Relaxed surfaces of TaNb2B4 (Immm)

Miller indices refer to the conventional cell with roughly a = 3.1 Å, b = 3.3 Å, c = 14.1 Å. A slab's termination, or an adsorbate's site, needn't be the most stable one. Unless it was free, the lattice is the bulk crystal's, which may come from another functional.

A (001) slab (8 B, 4 Nb and 2 Ta atoms), relaxed in r2SCAN:
14
Lattice="3.1408 0 0 0 3.2922 0 0 0 27.1482" pbc="T T F"
Nb 1.57 0 7.512
B 0 1.646 8.215
B 1.57 1.646 9.124
Ta 0 0 10.055
B 1.57 1.646 10.957
B 0 1.646 11.908
Nb 1.57 0 12.66
Nb 0 1.646 14.488
B 1.57 0 15.24
B 0 0 16.191
Ta 1.57 1.646 17.093
B 0 0 18.024
B 1.57 0 18.933
Nb 0 1.646 19.636

A (112) slab (20 B, 10 Nb and 5 Ta atoms), relaxed in r2SCAN:
35
Lattice="4.5501 0 0 -0.107 7.3983 0 0 0 24.5738" pbc="T T F"
B 1.233 1.453 7.535
Nb 3.479 2.104 7.728
B 0.056 5.837 7.761
B 0.114 0.14 7.955
Ta 2.292 6.734 8.077
B 3.469 4.605 8.226
Nb 1.208 3.87 8.264
B 3.578 0.735 9.628
B 2.385 5.147 9.833
Nb 1.294 1.441 9.869
Ta 0.101 6.007 10.145
Nb 3.576 3.186 10.37
B 2.382 6.861 10.391
B 1.301 3.905 10.615
B 1.404 0.021 11.8
Nb 3.67 0.736 12.023
B 0.216 4.449 12.007
Ta 2.489 5.304 12.287
Nb 1.415 2.474 12.551
B 0.212 6.159 12.567
B 3.681 3.189 12.774
B 3.677 6.704 13.959
Nb 1.509 0.024 14.203
B 2.597 3.747 14.182
Ta 0.327 4.601 14.429
Nb 3.791 1.769 14.705
B 2.593 5.461 14.741
B 1.507 2.475 14.946
B 1.509 6.003 16.348
Nb 3.77 6.738 16.309
Ta 2.686 3.874 16.497
B 0.421 3.07 16.619
Nb 1.606 1.106 16.846
B 0.372 4.772 16.812
B 3.852 1.757 17.039

A (110) slab (20 B, 10 Nb and 5 Ta atoms), relaxed in r2SCAN with the first 14 atoms held:
35
Lattice="4.5501 0 0 -2.275 7.0406 0 0 0 25.1264" pbc="T T F"
B 3.573 1.855 10.859
Nb 1.298 2.604 10.859
Nb -0.977 4.437 10.859
B 1.298 5.186 10.859
Ta 0.214 0 11.995
B 2.489 0.902 11.995
B 0.214 6.139 11.995
B 1.405 1.855 13.131
Nb 3.68 2.604 13.131
Nb 1.405 4.437 13.131
B -0.87 5.186 13.131
Ta 2.596 0 14.268
B 0.321 0.902 14.268
B -1.954 6.139 14.268
B 2.305 0.842 7.531
B 0.03 6.199 7.531
Ta 0.004 0 7.663
B 1.214 1.939 8.346
B -1.061 5.102 8.346
Nb 3.49 2.583 8.61
Nb 1.215 4.458 8.61
B 0.115 0.899 9.75
B 2.39 6.142 9.75
Ta 2.377 0 9.786
B 3.774 1.853 15.407
Nb 1.511 2.626 15.375
Nb -0.764 4.415 15.375
B 1.499 5.188 15.407
Ta 0.431 0 16.513
B 2.709 0.886 16.691
B 0.434 6.154 16.691
B 1.588 1.931 17.609
Nb -0.644 2.628 17.613
Nb 1.631 4.413 17.613
B -0.687 5.11 17.609

A (015) slab (20 B, 10 Nb and 5 Ta atoms), relaxed in r2SCAN:
35
Lattice="3.1408 0 0 1.5704 10.831 0 0 0 24.2302" pbc="T T F"
B 1.57 5.774 7.493
B 3.141 9.941 7.573
Nb 1.57 3.4 7.776
B 3.141 5.133 7.837
Ta 3.141 7.531 7.929
B 1.57 9.303 7.905
Nb 3.141 0.826 7.999
B 1.57 1.634 9.599
B 1.57 8.189 9.582
Nb 1.57 5.838 9.836
Ta 3.141 10.005 9.991
Nb 3.141 3.371 10.119
B 3.141 1.006 10.329
B 3.141 7.56 10.29
B 1.57 10.68 11.717
B 1.57 4.119 11.791
Nb 1.57 8.317 11.949
Ta 1.57 1.678 12.115
Nb 3.141 5.869 12.281
B 3.141 10.067 12.439
B 3.141 3.507 12.513
B 3.141 2.349 13.901
B 1.57 6.627 13.94
Nb 1.57 10.815 14.111
Ta 1.57 4.181 14.24
Nb 3.141 8.348 14.395
B 1.57 1.721 14.631
B 3.141 5.998 14.648
Nb 3.141 2.529 16.231
B 3.141 4.883 16.325
Ta 1.57 6.655 16.301
B 1.57 9.053 16.393
Nb 3.141 10.786 16.454
B 1.57 4.245 16.657
B 3.141 8.412 16.737

A (114) slab (24 B, 12 Nb and 6 Ta atoms), relaxed in r2SCAN:
42
Lattice="4.5501 0 0 2.0611 8.3802 0 0 0 25.4242" pbc="T T F"
B 4.582 5.143 7.536
Nb 1.195 3.193 7.562
B 3.475 3.865 7.893
Ta 2.269 5.936 8.097
B 5.692 8.064 8.101
B 4.553 6.726 8.188
Nb 1.318 0.325 8.429
Nb 3.595 1.903 9.297
B 2.4 3.954 9.382
B 1.313 2.529 9.753
Ta 4.654 4.706 9.893
B 3.476 6.886 9.93
B 2.382 5.462 10.358
Nb 5.742 7.493 10.363
B 4.76 2.702 11.245
Nb 1.402 0.664 11.262
B 3.68 1.295 11.667
Ta 2.482 3.449 11.757
B 5.849 5.63 11.848
Nb 3.567 6.244 12.245
B 4.762 4.199 12.26
B 2.598 1.469 13.164
Nb 5.854 7.804 13.179
B 1.511 0.038 13.576
Ta 4.878 2.219 13.667
B 3.68 4.372 13.757
B 2.6 2.966 14.179
Nb 1.408 5.004 14.162
B 0.428 0.206 15.066
Nb 3.679 6.555 15.061
Ta 2.706 0.961 15.531
B 5.945 7.162 15.494
B 1.497 3.139 15.672
B 4.96 1.714 16.042
Nb 3.765 3.765 16.127
Nb 1.492 5.343 16.995
B 4.869 7.322 17.237
B 3.729 5.983 17.323
Ta 2.602 8.112 17.327
B 3.885 1.803 17.531
B 2.778 0.524 17.888
Nb 1.615 2.475 17.863

A (017) slab (24 B, 12 Nb and 6 Ta atoms), relaxed in r2SCAN:
42
Lattice="3.1408 0 0 1.5704 13.5034 0 0 0 24.9317" pbc="T T F"
B 3.141 10.825 7.559
Nb 1.57 12.525 7.741
B 1.57 10.263 8.033
B 1.571 6.693 8.096
Ta 3.141 8.488 8.265
B 3.141 6.102 8.521
Nb 1.57 4.372 8.769
B 1.57 0.08 9.204
Nb 3.141 1.907 9.389
B 1.57 9.385 9.804
Ta 3.141 11.241 9.918
B 1.57 13.1 9.979
Nb 1.57 7.102 10.405
B 3.14 8.871 10.598
B 1.571 2.914 10.851
Nb 3.141 4.705 11.08
B 1.57 12.175 11.531
Ta 1.57 0.543 11.616
B 3.141 2.41 11.674
Nb 1.57 9.876 12.121
B 3.141 11.681 12.332
B 1.571 5.718 12.6
Nb 3.141 7.522 12.81
B 3.141 1.485 13.258
Ta 1.57 3.352 13.316
B 3.141 5.224 13.401
Nb 1.57 12.693 13.852
B 1.57 0.981 14.08
B 1.571 8.527 14.334
Nb 3.141 10.296 14.527
B 3.141 4.299 14.953
Ta 1.571 6.157 15.014
B 3.141 8.014 15.128
Nb 3.141 1.989 15.542
B 1.571 3.815 15.728
Nb 3.141 13.027 16.163
B 1.57 11.296 16.411
Ta 1.571 8.91 16.667
B 3.141 10.706 16.835
B 3.141 7.136 16.899
Nb 3.141 4.874 17.19
B 1.571 6.574 17.372
